Relaxed structures from a DFT study of Nb in place of Ga at the 180° domain wall on (10-10) in wurtzite GaN

They can include metastable forms and reference structures, such as a clean host or a free molecule. Learned potentials proposed many of the starting structures, and made any amorphous part.

The defect with the wall at one place (Ga107N108Nb, charge +2), relaxed in r2SCAN+rVV10:
216
Lattice="10.3488 0 0 0 9.5308 0 0.0003 1.5883 24.8542" pbc="T T T"
N 2.845 2.294 0.97
Ga 4.824 2.295 0.992
N 8.019 2.295 0.971
Ga 9.997 2.295 0.995
N 2.845 5.472 0.971
Ga 4.824 5.471 0.993
N 8.018 5.472 0.973
Ga 9.996 5.472 0.997
N 2.845 8.649 0.97
Ga 4.824 8.648 0.993
N 8.019 8.649 0.971
Ga 9.997 8.648 0.995
N 0.279 0.706 1.864
Ga 2.218 0.706 1.856
N 5.453 0.706 1.864
Ga 7.391 0.706 1.857
N 0.279 3.883 1.865
Ga 2.218 3.883 1.856
N 5.453 3.883 1.865
Ga 7.391 3.883 1.857
N 0.279 7.06 1.865
Ga 2.218 7.06 1.856
N 5.453 7.06 1.865
Ga 7.391 7.06 1.858
N 2.857 0.706 3.692
Ga 4.803 0.706 3.709
N 8.032 0.706 3.692
Ga 9.978 0.706 3.709
N 2.857 3.883 3.692
Ga 4.803 3.883 3.709
N 8.032 3.883 3.693
Ga 9.978 3.883 3.709
N 2.857 7.06 3.692
Ga 4.803 7.06 3.709
N 8.032 7.06 3.693
Ga 9.978 7.06 3.709
N 0.271 2.294 4.61
Ga 2.216 2.294 4.599
N 5.445 2.294 4.61
Ga 7.39 2.294 4.6
N 0.271 5.471 4.61
Ga 2.216 5.471 4.599
N 5.445 5.471 4.61
Ga 7.39 5.471 4.6
N 0.271 8.649 4.61
Ga 2.216 8.649 4.599
N 5.445 8.648 4.61
Ga 7.39 8.649 4.6
N 2.867 2.295 6.439
N 8.041 2.295 6.439
N 2.866 5.471 6.438
N 8.041 5.471 6.438
N 2.866 8.649 6.438
N 8.041 8.649 6.439
Ga 4.806 2.295 6.452
Ga 9.98 2.295 6.451
Ga 4.806 5.471 6.452
Ga 9.98 5.471 6.451
Ga 4.806 8.649 6.452
Ga 9.98 8.649 6.451
N 0.259 0.706 7.331
Ga 2.238 0.706 7.315
N 5.433 0.706 7.332
Ga 7.411 0.706 7.316
N 0.259 3.883 7.331
Ga 2.238 3.883 7.315
N 5.433 3.883 7.332
Ga 7.411 3.883 7.315
N 0.259 7.06 7.33
Ga 2.238 7.06 7.315
N 5.433 7.06 7.332
Ga 7.411 7.06 7.315
Ga 0.326 0.706 9.262
N 2.304 0.706 9.267
Ga 5.5 0.706 9.265
N 7.479 0.706 9.266
Ga 0.326 3.883 9.262
N 2.304 3.883 9.267
Ga 5.5 3.883 9.264
N 7.479 3.883 9.266
Ga 0.325 7.06 9.26
N 2.303 7.06 9.266
Ga 5.5 7.06 9.264
N 7.478 7.06 9.265
Ga 2.935 2.295 10.127
Ga 8.107 2.295 10.128
Ga 2.935 5.472 10.128
Ga 8.106 5.472 10.128
Ga 2.935 8.648 10.128
Ga 8.106 8.648 10.128
N 4.874 2.295 10.162
N 10.048 2.295 10.159
N 4.874 5.471 10.161
N 10.047 5.472 10.157
N 4.874 8.648 10.161
N 10.047 8.648 10.157
Ga 0.36 2.295 11.972
N 2.302 2.295 11.991
Ga 5.531 2.295 11.98
N 7.476 2.295 11.989
Ga 0.356 5.478 11.97
N 2.299 5.473 11.99
Ga 5.53 5.474 11.98
N 7.475 5.473 11.989
Ga 0.356 8.642 11.97
N 2.299 8.647 11.99
Ga 5.53 8.646 11.98
N 7.475 8.647 11.989
Ga 2.946 3.886 12.873
N 4.891 3.883 12.907
Ga 8.108 3.885 12.877
N 10.061 3.883 12.899
Ga 2.942 7.06 12.887
N 4.889 7.06 12.908
Ga 8.111 7.06 12.886
N 10.062 7.06 12.906
Ga 2.946 10.234 12.873
N 4.891 10.237 12.907
Ga 8.108 10.235 12.877
N 10.061 10.237 12.899
Ga 0.375 3.935 14.682
N 2.309 3.885 14.742
Ga 5.53 3.895 14.723
N 7.484 3.889 14.737
Ga 0.36 7.06 14.716
N 2.305 7.06 14.743
Ga 5.534 7.06 14.725
N 7.484 7.06 14.741
Ga 0.375 10.185 14.682
N 2.309 10.235 14.742
Ga 5.53 10.225 14.723
N 7.484 10.231 14.737
Ga 2.978 2.295 15.591
Ga 8.052 2.295 15.623
N 10.07 2.295 15.647
Ga 2.957 5.479 15.646
Ga 8.114 5.478 15.648
Ga 2.957 8.641 15.646
Ga 8.114 8.643 15.648
N 4.906 2.295 15.663
N 4.899 5.473 15.66
N 10.07 5.47 15.662
N 4.899 8.647 15.66
N 10.07 8.65 15.663
Nb 0.329 2.295 17.496
N 2.28 2.295 17.494
Ga 5.53 2.295 17.494
N 7.512 2.295 17.494
Ga 0.376 5.526 17.473
N 2.311 5.472 17.493
Ga 5.531 5.481 17.487
N 7.486 5.477 17.491
Ga 0.376 8.594 17.473
N 2.311 8.648 17.493
Ga 5.531 8.639 17.487
N 7.486 8.643 17.491
Ga 2.978 3.932 18.447
N 4.906 3.881 18.413
Ga 8.052 3.907 18.432
N 10.068 3.897 18.422
Ga 2.958 7.06 18.427
N 4.899 7.06 18.414
Ga 8.11 7.06 18.426
N 10.066 7.06 18.423
Ga 2.978 10.188 18.447
N 4.906 10.239 18.413
Ga 8.051 10.214 18.432
N 10.068 10.223 18.422
N 2.308 3.883 20.248
N 2.307 7.06 20.246
N 7.481 7.06 20.248
N 2.308 10.237 20.248
Ga 0.373 3.898 20.335
Ga 5.527 3.884 20.276
N 7.482 3.884 20.255
Ga 0.363 7.06 20.272
Ga 5.53 7.06 20.264
Ga 0.373 10.223 20.336
Ga 5.527 10.236 20.276
N 7.482 10.236 20.255
Ga 2.957 2.295 21.183
N 4.895 2.295 21.168
Ga 8.115 2.295 21.182
N 10.065 2.295 21.166
Ga 2.953 5.481 21.184
N 4.893 5.473 21.166
Ga 8.113 5.479 21.182
N 10.062 5.479 21.172
Ga 2.953 8.639 21.184
N 4.893 8.648 21.166
Ga 8.113 8.641 21.182
N 10.062 8.641 21.172
Ga 0.351 2.295 23.047
N 2.289 2.295 22.993
Ga 5.524 2.295 23.034
N 7.465 2.295 22.996
Ga 0.35 5.475 23.043
N 2.288 5.471 22.995
Ga 5.523 5.472 23.031
N 7.463 5.472 22.997
Ga 0.35 8.644 23.043
N 2.288 8.648 22.995
Ga 5.523 8.648 23.031
N 7.463 8.648 22.997
Ga 2.916 3.883 23.897
N 4.893 3.883 23.891
Ga 8.086 3.884 23.898
N 10.066 3.884 23.891
Ga 2.916 7.06 23.898
N 4.893 7.06 23.891
Ga 8.084 7.06 23.9
N 10.064 7.06 23.895
Ga 2.916 10.236 23.897
N 4.893 10.237 23.891
Ga 8.086 10.236 23.898
N 10.066 10.236 23.891

The defect with the wall at one place (Ga107N108Nb, charge +2), relaxed in r2SCAN+rVV10:
216
Lattice="10.3488 0 0 0 9.5308 0 0.0003 1.5883 24.8542" pbc="T T T"
N 2.866 2.294 0.969
Ga 4.844 2.294 0.968
N 8.041 2.294 0.97
Ga 10.019 2.294 0.964
N 2.865 5.471 0.97
Ga 4.844 5.471 0.969
N 8.04 5.471 0.971
Ga 10.018 5.471 0.966
N 2.865 8.648 0.97
Ga 4.844 8.648 0.969
N 8.04 8.648 0.971
Ga 10.018 8.648 0.966
Ga 2.238 0.706 1.832
Ga 7.409 0.706 1.832
Ga 2.238 3.882 1.832
Ga 7.409 3.881 1.832
Ga 2.236 7.059 1.832
Ga 7.408 7.059 1.831
N 0.297 0.706 1.861
N 5.47 0.706 1.865
N 0.297 3.882 1.861
N 5.47 3.882 1.865
N 0.296 7.059 1.864
N 5.47 7.059 1.866
N 2.869 0.707 3.693
Ga 4.814 0.708 3.684
N 8.044 0.707 3.694
Ga 9.987 0.712 3.673
N 2.869 3.881 3.693
Ga 4.814 3.88 3.684
N 8.044 3.881 3.694
Ga 9.987 3.876 3.673
N 2.868 7.059 3.694
Ga 4.813 7.059 3.684
N 8.042 7.059 3.695
Ga 9.984 7.059 3.676
N 0.281 2.294 4.61
Ga 2.232 2.294 4.59
N 5.454 2.294 4.612
Ga 7.401 2.294 4.591
N 0.283 5.471 4.603
Ga 2.235 5.469 4.581
N 5.452 5.471 4.611
Ga 7.397 5.468 4.577
N 0.283 8.648 4.603
Ga 2.235 8.65 4.581
N 5.452 8.648 4.612
Ga 7.397 8.651 4.577
N 2.86 2.294 6.446
Ga 4.809 2.294 6.429
N 8.038 2.294 6.448
Ga 9.983 2.294 6.42
Ga 9.968 5.419 6.386
N 2.859 5.465 6.441
Ga 4.813 5.459 6.427
N 8.034 5.469 6.446
N 8.034 8.65 6.446
N 2.859 8.654 6.441
Ga 4.813 8.659 6.427
Ga 9.968 8.7 6.386
Ga 2.291 7.059 7.328
Ga 7.366 7.059 7.295
N 0.273 0.704 7.367
Ga 2.229 0.711 7.352
N 5.444 0.707 7.364
Ga 7.386 0.713 7.35
N 0.273 3.884 7.367
Ga 2.229 3.877 7.352
N 5.444 3.881 7.364
Ga 7.386 3.875 7.35
N 0.273 7.059 7.351
N 5.437 7.059 7.367
N 2.857 0.711 9.195
Ga 4.812 0.715 9.191
N 8.032 0.706 9.197
Ga 9.967 0.76 9.178
Ga 9.967 3.828 9.178
N 2.857 3.877 9.195
Ga 4.812 3.873 9.191
N 8.032 3.882 9.197
N 2.832 7.059 9.198
Ga 4.813 7.059 9.198
N 8.062 7.06 9.198
Nb 10.014 7.059 9.2
N 0.278 2.294 10.127
Ga 2.233 2.294 10.13
N 5.444 2.294 10.118
Ga 7.385 2.294 10.131
Ga 2.292 5.448 10.137
N 0.275 5.457 10.126
N 5.437 5.473 10.117
N 5.437 8.646 10.117
N 0.275 8.662 10.126
Ga 2.292 8.671 10.137
Ga 7.365 5.422 10.151
Ga 7.365 8.697 10.151
N 2.863 2.294 11.952
Ga 4.813 2.294 11.968
N 8.036 2.294 11.95
Ga 9.981 2.294 11.976
N 2.861 5.47 11.96
Ga 4.817 5.47 11.98
N 8.036 5.471 11.952
Ga 9.971 5.457 12.04
N 2.861 8.649 11.96
Ga 4.817 8.649 11.98
N 8.036 8.648 11.953
Ga 9.971 8.662 12.04
N 0.282 3.875 12.876
Ga 2.231 3.875 12.886
N 5.451 3.881 12.87
Ga 7.391 3.873 12.888
N 0.279 7.059 12.87
Ga 2.229 7.059 12.886
N 5.449 7.059 12.872
Ga 7.387 7.059 12.887
N 0.282 10.244 12.876
Ga 2.231 10.244 12.886
N 5.451 10.237 12.87
Ga 7.391 10.246 12.888
N 2.881 3.882 14.702
Ga 4.822 3.882 14.735
N 8.056 3.882 14.7
Ga 9.994 3.878 14.747
N 2.88 7.059 14.7
Ga 4.82 7.059 14.738
N 8.056 7.059 14.697
N 2.881 10.237 14.702
Ga 4.822 10.237 14.735
N 8.056 10.236 14.7
Ga 9.994 10.24 14.747
Ga 9.993 7.059 14.751
N 0.281 2.294 15.599
Ga 2.26 2.294 15.605
N 5.452 2.294 15.595
Ga 7.429 2.294 15.603
N 0.279 5.47 15.595
Ga 2.259 5.47 15.603
N 5.451 5.471 15.595
Ga 7.428 5.47 15.601
N 0.279 8.649 15.595
Ga 2.259 8.649 15.603
N 5.451 8.648 15.595
Ga 7.428 8.648 15.601
N 2.326 2.294 17.532
N 7.5 2.294 17.529
N 2.325 5.471 17.53
N 7.5 5.471 17.528
N 2.325 8.648 17.53
N 7.5 8.648 17.528
Ga 0.348 2.294 17.556
Ga 5.52 2.294 17.551
Ga 0.348 5.471 17.554
Ga 5.521 5.471 17.551
Ga 0.348 8.648 17.554
Ga 5.52 8.648 17.551
Ga 2.954 3.883 18.416
N 4.892 3.882 18.423
Ga 8.127 3.882 18.415
N 10.066 3.883 18.423
Ga 2.953 7.059 18.416
N 4.892 7.059 18.423
Ga 8.127 7.059 18.414
N 10.066 7.059 18.422
Ga 2.954 10.236 18.416
N 4.892 10.236 18.423
Ga 8.127 10.236 18.415
N 10.066 10.236 18.423
Ga 0.367 3.882 20.268
N 2.313 3.882 20.252
Ga 5.542 3.882 20.267
N 7.487 3.882 20.251
Ga 0.367 7.059 20.267
N 2.313 7.059 20.251
Ga 5.542 7.059 20.267
N 7.487 7.059 20.251
Ga 0.367 10.236 20.268
N 2.313 10.236 20.252
Ga 5.542 10.236 20.267
N 7.487 10.236 20.251
Ga 2.954 2.294 21.158
N 4.9 2.294 21.168
Ga 8.129 2.294 21.158
N 10.074 2.294 21.168
Ga 2.955 5.471 21.158
N 4.9 5.471 21.168
Ga 8.129 5.471 21.158
N 10.074 5.471 21.168
Ga 2.954 8.648 21.159
N 4.9 8.648 21.169
Ga 8.128 8.648 21.158
N 10.074 8.648 21.168
Ga 0.365 2.293 23.009
N 2.304 2.294 22.997
Ga 5.539 2.294 23.01
N 7.478 2.294 22.997
Ga 0.365 5.471 23.009
N 2.304 5.471 22.997
Ga 5.539 5.471 23.01
N 7.478 5.471 22.997
Ga 0.365 8.647 23.009
N 2.304 8.648 22.997
Ga 5.539 8.648 23.01
N 7.478 8.648 22.997
Ga 2.933 3.882 23.873
N 4.912 3.882 23.89
Ga 8.106 3.882 23.873
N 10.086 3.882 23.888
Ga 2.933 7.059 23.874
N 4.912 7.059 23.891
Ga 8.107 7.059 23.874
N 10.086 7.059 23.889
Ga 2.933 10.236 23.874
N 4.912 10.236 23.891
Ga 8.107 10.236 23.874
N 10.086 10.236 23.889

The defect with the wall at one place (Ga107N108Nb, charge +2), relaxed in r2SCAN+rVV10:
216
Lattice="10.3488 0 0 0 9.5308 0 0.0003 1.5883 24.8542" pbc="T T T"
N 2.852 2.295 0.967
Ga 4.831 2.295 0.972
N 8.027 2.295 0.967
Ga 10.005 2.295 0.972
N 2.852 5.472 0.967
Ga 4.831 5.472 0.972
N 8.027 5.472 0.967
Ga 10.005 5.472 0.972
N 2.852 8.649 0.968
Ga 4.831 8.649 0.973
N 8.026 8.649 0.968
Ga 10.005 8.649 0.972
Ga 2.224 0.707 1.836
Ga 7.397 0.707 1.836
Ga 2.224 3.883 1.835
Ga 7.397 3.883 1.836
Ga 2.224 7.06 1.836
Ga 7.397 7.06 1.836
N 0.284 0.707 1.86
N 5.458 0.707 1.861
N 0.285 3.884 1.859
N 5.458 3.883 1.86
N 0.284 7.06 1.86
N 5.458 7.06 1.861
N 2.862 0.707 3.689
Ga 4.808 0.707 3.689
N 8.036 0.707 3.689
Ga 9.981 0.707 3.686
N 2.862 3.883 3.688
Ga 4.808 3.883 3.688
N 8.036 3.883 3.688
Ga 9.981 3.883 3.685
N 2.862 7.06 3.689
Ga 4.808 7.06 3.689
N 8.036 7.06 3.689
Ga 9.981 7.06 3.686
N 0.274 2.296 4.604
Ga 2.22 2.296 4.579
N 5.447 2.295 4.607
Ga 7.392 2.296 4.579
N 0.274 5.471 4.604
Ga 2.22 5.47 4.579
N 5.447 5.472 4.607
Ga 7.392 5.471 4.579
N 0.274 8.649 4.605
Ga 2.22 8.649 4.577
N 5.448 8.649 4.606
Ga 7.393 8.649 4.578
N 2.869 2.297 6.435
Ga 4.809 2.298 6.435
N 8.041 2.296 6.434
Ga 9.977 2.301 6.425
N 2.869 5.469 6.435
Ga 4.809 5.469 6.435
N 8.041 5.47 6.434
Ga 9.977 5.465 6.425
N 2.871 8.649 6.434
Ga 4.812 8.649 6.433
N 8.041 8.649 6.435
Ga 9.976 8.649 6.425
N 0.261 0.707 7.318
Ga 2.246 0.708 7.289
N 5.432 0.707 7.331
Ga 7.409 0.709 7.293
N 0.259 3.883 7.33
Ga 2.241 3.883 7.304
N 5.434 3.883 7.331
Ga 7.411 3.883 7.303
N 0.261 7.06 7.318
Ga 2.246 7.059 7.289
N 5.432 7.06 7.331
Ga 7.409 7.058 7.293
Ga 0.334 0.757 9.218
Ga 0.325 3.883 9.25
Ga 0.334 7.01 9.218
N 2.302 0.709 9.264
Ga 5.502 0.718 9.253
N 7.489 0.713 9.258
N 2.301 3.883 9.268
Ga 5.502 3.884 9.256
N 7.483 3.883 9.264
Ga 5.502 7.049 9.253
N 2.302 7.057 9.264
N 7.489 7.054 9.258
Ga 2.945 2.302 10.132
Ga 8.101 2.302 10.136
Ga 2.945 5.465 10.132
Ga 8.101 5.465 10.136
Ga 2.966 8.649 10.069
Ga 8.047 8.649 10.109
N 10.053 8.649 10.144
N 4.88 2.295 10.162
N 10.049 2.295 10.169
N 4.88 5.472 10.162
N 10.049 5.472 10.169
N 4.886 8.649 10.162
Ga 0.373 2.349 11.979
N 2.305 2.295 11.99
Ga 5.527 2.304 11.991
N 7.479 2.3 11.989
Ga 0.373 5.418 11.979
N 2.305 5.472 11.99
Ga 5.527 5.463 11.991
N 7.479 5.467 11.989
Nb 0.323 8.649 11.998
N 2.27 8.649 11.993
Ga 5.528 8.649 11.995
N 7.506 8.649 11.989
Ga 2.95 3.883 12.923
N 4.892 3.883 12.912
Ga 8.102 3.883 12.922
N 10.059 3.883 12.922
Ga 2.97 7.011 12.943
Ga 8.044 7.037 12.928
N 10.064 7.047 12.922
N 4.899 7.063 12.91
N 4.899 10.235 12.91
Ga 2.97 10.286 12.943
Ga 8.044 10.26 12.928
N 10.063 10.251 12.922
N 2.305 3.883 14.744
N 7.479 3.883 14.746
N 2.306 7.061 14.746
N 2.306 10.237 14.746
Ga 0.362 3.883 14.769
Ga 5.529 3.883 14.759
Ga 0.373 7.046 14.833
Ga 5.526 7.059 14.771
N 7.48 7.06 14.753
Ga 5.526 10.238 14.771
N 7.48 10.238 14.753
Ga 0.373 10.252 14.833
Ga 2.948 2.304 15.688
N 4.891 2.296 15.663
Ga 8.108 2.302 15.686
N 10.06 2.302 15.67
Ga 2.948 5.462 15.688
N 4.891 5.471 15.663
Ga 8.108 5.465 15.686
N 10.06 5.464 15.67
Ga 2.952 8.649 15.688
N 4.893 8.649 15.665
Ga 8.109 8.649 15.686
N 10.064 8.649 15.664
Ga 0.352 2.299 17.53
N 2.299 2.295 17.499
Ga 5.525 2.296 17.518
N 7.474 2.295 17.5
Ga 0.352 5.468 17.53
N 2.299 5.472 17.499
Ga 5.525 5.471 17.518
N 7.474 5.471 17.5
Ga 0.353 8.649 17.534
N 2.299 8.649 17.497
Ga 5.527 8.649 17.521
N 7.475 8.649 17.499
Ga 2.939 3.883 18.432
N 4.885 3.883 18.414
Ga 8.109 3.883 18.432
N 10.057 3.883 18.419
Ga 2.94 7.06 18.43
N 4.886 7.06 18.414
Ga 8.11 7.059 18.43
N 10.059 7.059 18.415
Ga 2.94 10.238 18.43
N 4.886 10.237 18.414
Ga 8.11 10.238 18.43
N 10.059 10.238 18.415
N 2.296 3.883 20.25
N 2.296 7.06 20.249
N 7.471 7.06 20.25
N 2.296 10.237 20.248
N 7.471 10.237 20.25
Ga 0.347 3.883 20.269
Ga 5.521 3.883 20.264
N 7.47 3.883 20.251
Ga 0.348 7.06 20.267
Ga 5.522 7.06 20.264
Ga 0.348 10.237 20.267
Ga 5.522 10.237 20.264
Ga 2.94 2.295 21.166
N 4.884 2.295 21.165
Ga 8.113 2.295 21.167
N 10.058 2.295 21.166
Ga 2.94 5.472 21.166
N 4.884 5.472 21.165
Ga 8.113 5.472 21.167
N 10.058 5.472 21.166
Ga 2.94 8.649 21.166
N 4.884 8.649 21.164
Ga 8.114 8.649 21.166
N 10.059 8.649 21.165
Ga 0.348 2.295 23.015
N 2.288 2.295 22.994
Ga 5.522 2.295 23.014
N 7.462 2.295 22.995
Ga 0.348 5.472 23.015
N 2.288 5.472 22.994
Ga 5.522 5.472 23.014
N 7.462 5.472 22.995
Ga 0.348 8.649 23.014
N 2.288 8.649 22.994
Ga 5.523 8.649 23.013
N 7.462 8.649 22.994
Ga 2.917 3.883 23.879
N 4.895 3.883 23.887
Ga 8.091 3.883 23.88
N 10.069 3.883 23.886
Ga 2.917 7.06 23.879
N 4.895 7.06 23.887
Ga 8.091 7.06 23.88
N 10.069 7.061 23.886
Ga 2.917 10.237 23.88
N 4.895 10.237 23.887
Ga 8.091 10.237 23.88
N 10.069 10.237 23.887

The defect with the wall at one place (Ga107N108Nb, charge +2), relaxed in r2SCAN+rVV10:
216
Lattice="10.3488 0 0 0 9.5308 0 0.0003 1.5883 24.8542" pbc="T T T"
N 2.853 2.295 0.969
Ga 4.831 2.295 0.973
N 8.027 2.295 0.967
Ga 10.006 2.295 0.971
N 2.853 5.472 0.969
Ga 4.832 5.472 0.973
N 8.027 5.472 0.967
Ga 10.006 5.472 0.971
N 2.853 8.649 0.969
Ga 4.831 8.649 0.973
N 8.027 8.649 0.968
Ga 10.005 8.649 0.971
Ga 2.225 0.706 1.839
Ga 7.398 0.706 1.837
Ga 2.225 3.883 1.838
Ga 7.399 3.883 1.837
Ga 2.225 7.06 1.839
Ga 7.398 7.06 1.837
N 0.285 0.706 1.859
N 5.459 0.706 1.861
N 0.286 3.883 1.858
N 5.459 3.883 1.861
N 0.285 7.06 1.859
N 5.459 7.06 1.861
N 2.862 0.706 3.691
Ga 4.807 0.707 3.688
N 8.036 0.707 3.689
Ga 9.98 0.707 3.684
N 2.863 3.883 3.691
Ga 4.808 3.883 3.687
N 8.037 3.883 3.688
Ga 9.981 3.883 3.681
N 2.862 7.06 3.692
Ga 4.807 7.06 3.688
N 8.036 7.06 3.689
Ga 9.98 7.06 3.684
N 0.276 2.296 4.602
Ga 2.225 2.295 4.587
N 5.449 2.295 4.607
Ga 7.397 2.296 4.585
N 0.276 5.471 4.602
Ga 2.225 5.471 4.587
N 5.449 5.472 4.607
Ga 7.397 5.471 4.585
N 0.275 8.649 4.604
Ga 2.223 8.649 4.586
N 5.448 8.649 4.608
Ga 7.396 8.649 4.584
N 2.86 2.296 6.443
Ga 4.81 2.298 6.428
N 8.034 2.296 6.438
Ga 9.981 2.303 6.415
N 2.86 5.471 6.443
Ga 4.81 5.469 6.428
N 8.034 5.471 6.438
Ga 9.981 5.464 6.415
N 2.858 8.649 6.443
Ga 4.808 8.649 6.427
N 8.031 8.649 6.439
Ga 9.977 8.649 6.418
N 0.274 0.707 7.347
Ga 2.219 0.709 7.321
Ga 7.381 0.709 7.32
Ga 2.216 3.883 7.332
Ga 7.389 3.883 7.33
N 0.274 7.059 7.347
Ga 2.219 7.058 7.321
Ga 7.381 7.058 7.32
N 5.438 0.706 7.36
N 0.27 3.883 7.358
N 5.446 3.883 7.359
N 5.439 7.06 7.36
Ga 9.954 0.765 9.134
Ga 9.954 7.002 9.134
N 2.861 0.708 9.195
Ga 4.82 0.711 9.189
N 8.035 0.71 9.178
N 2.869 3.883 9.186
Ga 4.812 3.883 9.185
N 8.042 3.883 9.185
Ga 9.977 3.883 9.18
N 2.861 7.059 9.195
Ga 4.82 7.056 9.189
N 8.035 7.056 9.178
Ga 2.286 8.649 10.026
Ga 7.409 8.649 10.04
N 0.264 2.295 10.085
Ga 2.25 2.304 10.065
N 5.43 2.296 10.086
Ga 7.406 2.3 10.059
N 0.264 5.472 10.086
Ga 2.25 5.462 10.065
N 5.43 5.471 10.086
Ga 7.406 5.466 10.059
N 0.208 8.649 10.061
N 5.434 8.649 10.089
Ga 0.339 2.35 12.012
N 2.307 2.296 12.02
Ga 5.501 2.303 12.018
N 7.489 2.299 12.01
Ga 0.339 5.417 12.012
N 2.307 5.47 12.02
Ga 5.501 5.464 12.018
N 7.489 5.467 12.01
Nb 0.302 8.648 11.997
N 2.267 8.649 12.041
Ga 5.522 8.649 12.017
N 7.551 8.648 11.998
Ga 2.947 3.883 12.916
N 4.881 3.883 12.917
Ga 8.097 3.883 12.912
N 10.044 3.883 12.932
Ga 2.968 7.009 12.944
Ga 8.053 7.036 12.918
N 10.065 7.038 12.92
N 4.89 7.068 12.91
N 4.89 10.229 12.91
Ga 2.968 10.288 12.944
Ga 8.053 10.261 12.918
N 10.065 10.259 12.92
N 2.305 3.883 14.746
N 7.478 3.883 14.745
N 7.483 7.06 14.747
N 7.483 10.237 14.747
Ga 0.364 3.883 14.777
Ga 5.533 3.883 14.766
Ga 0.377 7.045 14.835
N 2.308 7.059 14.751
Ga 5.532 7.059 14.775
N 2.308 10.238 14.751
Ga 5.532 10.238 14.775
Ga 0.377 10.252 14.835
Ga 2.947 2.305 15.689
N 4.892 2.294 15.662
Ga 8.107 2.302 15.682
N 10.06 2.301 15.671
Ga 2.947 5.461 15.689
N 4.892 5.472 15.662
Ga 8.107 5.465 15.682
N 10.06 5.465 15.671
Ga 2.953 8.649 15.689
N 4.895 8.649 15.664
Ga 8.11 8.649 15.681
N 10.065 8.648 15.661
Ga 0.354 2.299 17.531
N 2.3 2.295 17.501
Ga 5.527 2.295 17.518
N 7.475 2.295 17.499
Ga 0.354 5.468 17.531
N 2.3 5.471 17.501
Ga 5.527 5.471 17.518
N 7.475 5.472 17.499
Ga 0.355 8.649 17.533
N 2.301 8.649 17.498
Ga 5.529 8.649 17.521
N 7.478 8.649 17.497
Ga 2.941 3.883 18.433
N 4.887 3.883 18.414
Ga 8.11 3.883 18.43
N 10.058 3.883 18.419
Ga 2.941 7.06 18.431
N 4.888 7.06 18.414
Ga 8.112 7.059 18.429
N 10.061 7.059 18.415
Ga 2.941 10.238 18.431
N 4.888 10.237 18.414
Ga 8.112 10.238 18.429
N 10.061 10.237 18.415
N 2.297 7.06 20.25
N 7.472 7.06 20.249
N 2.297 10.237 20.25
N 7.472 10.237 20.249
Ga 0.348 3.883 20.269
N 2.297 3.883 20.251
Ga 5.522 3.883 20.264
N 7.471 3.883 20.25
Ga 0.349 7.06 20.267
Ga 5.523 7.06 20.264
Ga 0.349 10.237 20.267
Ga 5.523 10.237 20.264
Ga 2.941 2.294 21.167
N 4.885 2.295 21.165
Ga 8.114 2.294 21.166
N 10.059 2.294 21.166
Ga 2.941 5.472 21.167
N 4.885 5.472 21.165
Ga 8.114 5.472 21.166
N 10.059 5.472 21.166
Ga 2.941 8.649 21.167
N 4.886 8.649 21.165
Ga 8.115 8.649 21.166
N 10.06 8.649 21.165
Ga 0.349 2.294 23.015
N 2.288 2.295 22.995
Ga 5.523 2.295 23.014
N 7.463 2.295 22.994
Ga 0.349 5.472 23.015
N 2.289 5.472 22.995
Ga 5.523 5.472 23.014
N 7.463 5.472 22.994
Ga 0.349 8.649 23.014
N 2.289 8.649 22.995
Ga 5.523 8.649 23.014
N 7.463 8.649 22.994
Ga 2.917 3.883 23.881
N 4.896 3.883 23.887
Ga 8.091 3.883 23.879
N 10.07 3.883 23.886
Ga 2.917 7.06 23.881
N 4.896 7.06 23.887
Ga 8.091 7.06 23.88
N 10.07 7.06 23.886
Ga 2.917 10.237 23.881
N 4.896 10.237 23.887
Ga 8.091 10.237 23.88
N 10.07 10.237 23.887
